Relaxed structures from a DFT study of HNMe2 adsorbed on a free monolayer of MoS2

They can include metastable forms and reference structures, such as a clean host or a free molecule. Learned potentials proposed many of the starting structures, and made any amorphous part.

A slab (C2H7Mo16NS32), relaxed in r2SCAN+rVV10 with the first atom held:
58
Lattice="12.6927 0 0 -6.3464 10.9922 0 0 0 24" pbc="T T F"
S 1.587 0.916 5
S 4.76 0.916 4.998
S 7.934 0.916 4.999
S 11.107 0.916 5.001
S -0.001 3.663 4.999
S 3.174 3.664 4.996
S 6.346 3.664 4.995
S 9.521 3.663 4.999
S -1.587 6.412 5
S 1.587 6.413 4.999
S 4.76 6.413 4.997
S 7.933 6.413 4.999
S -3.174 9.16 5
S 0.001 9.16 5
S 3.174 9.161 5
S 6.347 9.161 5.001
Mo 0 1.832 6.556
Mo 3.174 1.834 6.553
Mo 6.347 1.834 6.551
Mo 9.52 1.832 6.556
Mo -1.587 4.58 6.555
Mo 1.588 4.579 6.552
Mo 4.76 4.58 6.553
Mo 7.932 4.579 6.551
Mo -3.173 7.328 6.555
Mo 0 7.328 6.555
Mo 3.175 7.328 6.553
Mo 6.345 7.328 6.554
Mo -4.759 10.076 6.556
Mo -1.586 10.076 6.554
Mo 1.587 10.076 6.556
Mo 4.76 10.076 6.556
S 1.589 0.918 8.111
S 4.761 0.917 8.108
S 7.931 0.918 8.11
S 11.106 0.916 8.111
S 0.002 3.665 8.11
S 3.176 3.667 8.107
S 6.344 3.665 8.107
S 9.517 3.665 8.11
S -1.587 6.412 8.11
S 1.588 6.411 8.109
S 4.759 6.407 8.109
S 7.932 6.41 8.109
S -3.172 9.16 8.111
S 0 9.16 8.11
S 3.174 9.159 8.11
S 6.346 9.158 8.111
N 4.881 4.48 10.825
H 5.662 2.551 10.932
H 6.947 4.725 10.945
H 3.899 2.636 10.951
H 6.021 6.227 10.976
H 4.032 4.98 11.057
C 4.809 3.116 11.317
C 6.038 5.196 11.331
H 4.828 3.044 12.416
H 6.106 5.201 12.43

A slab (C2H7Mo16NS32), relaxed in r2SCAN+rVV10 with the first atom held:
58
Lattice="12.6927 0 0 -6.3464 10.9922 0 0 0 24" pbc="T T F"
S 1.587 0.916 5
S 4.761 0.915 5.004
S 7.933 0.915 5.005
S 11.106 0.915 5.001
S 0.001 3.663 4.998
S 3.175 3.663 5.002
S 6.348 3.662 5.004
S 9.52 3.663 5.003
S -1.585 6.412 5.003
S 1.587 6.413 5.003
S 4.761 6.412 5.004
S 7.934 6.411 5.004
S -3.171 9.159 5.003
S 0.001 9.16 5.005
S 3.173 9.159 5.004
S 6.347 9.159 5.002
Mo 0.001 1.832 6.557
Mo 3.173 1.83 6.556
Mo 6.347 1.831 6.56
Mo 9.522 1.83 6.557
Mo -1.584 4.579 6.555
Mo 1.586 4.579 6.555
Mo 4.761 4.579 6.558
Mo 7.934 4.579 6.559
Mo -3.172 7.327 6.559
Mo 0.001 7.327 6.559
Mo 3.174 7.327 6.559
Mo 6.347 7.327 6.559
Mo -4.759 10.077 6.556
Mo -1.586 10.075 6.56
Mo 1.587 10.075 6.56
Mo 4.76 10.076 6.556
S 1.583 0.916 8.112
S 4.758 0.916 8.115
S 7.936 0.916 8.115
S 11.111 0.916 8.113
S 0.001 3.66 8.111
S 3.172 3.663 8.112
S 6.347 3.664 8.114
S 9.522 3.663 8.113
S -1.585 6.409 8.114
S 1.587 6.408 8.114
S 4.761 6.411 8.114
S 7.934 6.411 8.114
S -3.174 9.161 8.114
S 0.001 9.159 8.115
S 3.175 9.16 8.114
S 6.348 9.161 8.113
N 0.025 1.991 10.832
H 1.302 3.634 10.932
H -1.223 3.656 10.949
H 2.112 2.066 10.958
H 10.634 2.102 10.982
H 0.018 1.006 11.069
C -1.175 2.634 11.336
C 1.241 2.614 11.321
H -1.214 2.691 12.435
H 1.294 2.672 12.42

A slab (C2H7Mo16NS32), relaxed in r2SCAN+rVV10 with the first atom held:
58
Lattice="12.6927 0 0 -6.3464 10.9922 0 0 0 24" pbc="T T F"
S 1.587 0.916 5
S 4.764 0.916 4.995
S 7.939 0.916 5.001
S 11.11 0.917 5.003
S 0.004 3.665 5.003
S 3.177 3.667 5
S 6.351 3.667 4.999
S 9.525 3.665 5.002
S -1.582 6.412 5.003
S 1.591 6.413 5.003
S 4.764 6.414 5.003
S 7.937 6.413 5.002
S -3.171 9.16 5
S 0.006 9.16 5.001
S 3.177 9.161 5.004
S 6.349 9.161 5.003
Mo 0.003 1.833 6.559
Mo 3.177 1.833 6.55
Mo 6.351 1.833 6.552
Mo 9.523 1.833 6.558
Mo -1.582 4.581 6.559
Mo 1.59 4.581 6.558
Mo 4.765 4.581 6.556
Mo 7.937 4.581 6.556
Mo -3.169 7.329 6.557
Mo 0.004 7.329 6.558
Mo 3.177 7.329 6.559
Mo 6.351 7.329 6.558
Mo -4.755 10.076 6.556
Mo -1.583 10.076 6.553
Mo 1.59 10.077 6.558
Mo 4.764 10.077 6.559
S 1.593 0.917 8.111
S 4.765 0.917 8.102
S 7.934 0.918 8.113
S 11.11 0.917 8.114
S 0.004 3.665 8.114
S 3.179 3.663 8.111
S 6.351 3.664 8.111
S 9.523 3.665 8.113
S -1.583 6.413 8.113
S 1.59 6.413 8.114
S 4.764 6.412 8.113
S 7.938 6.412 8.113
S -3.168 9.161 8.111
S 0.001 9.163 8.113
S 3.176 9.161 8.114
S 6.352 9.161 8.113
H 3.262 1.813 10.376
H 5.747 1.793 10.748
H -1.844 10.65 10.738
H 4.879 3.276 11.212
H -3.566 10.672 11.192
N 3.677 1.567 11.268
C 3.753 0.126 11.403
C 4.969 2.208 11.414
H 5.32 2.084 12.442
H -2.32 10.866 12.431
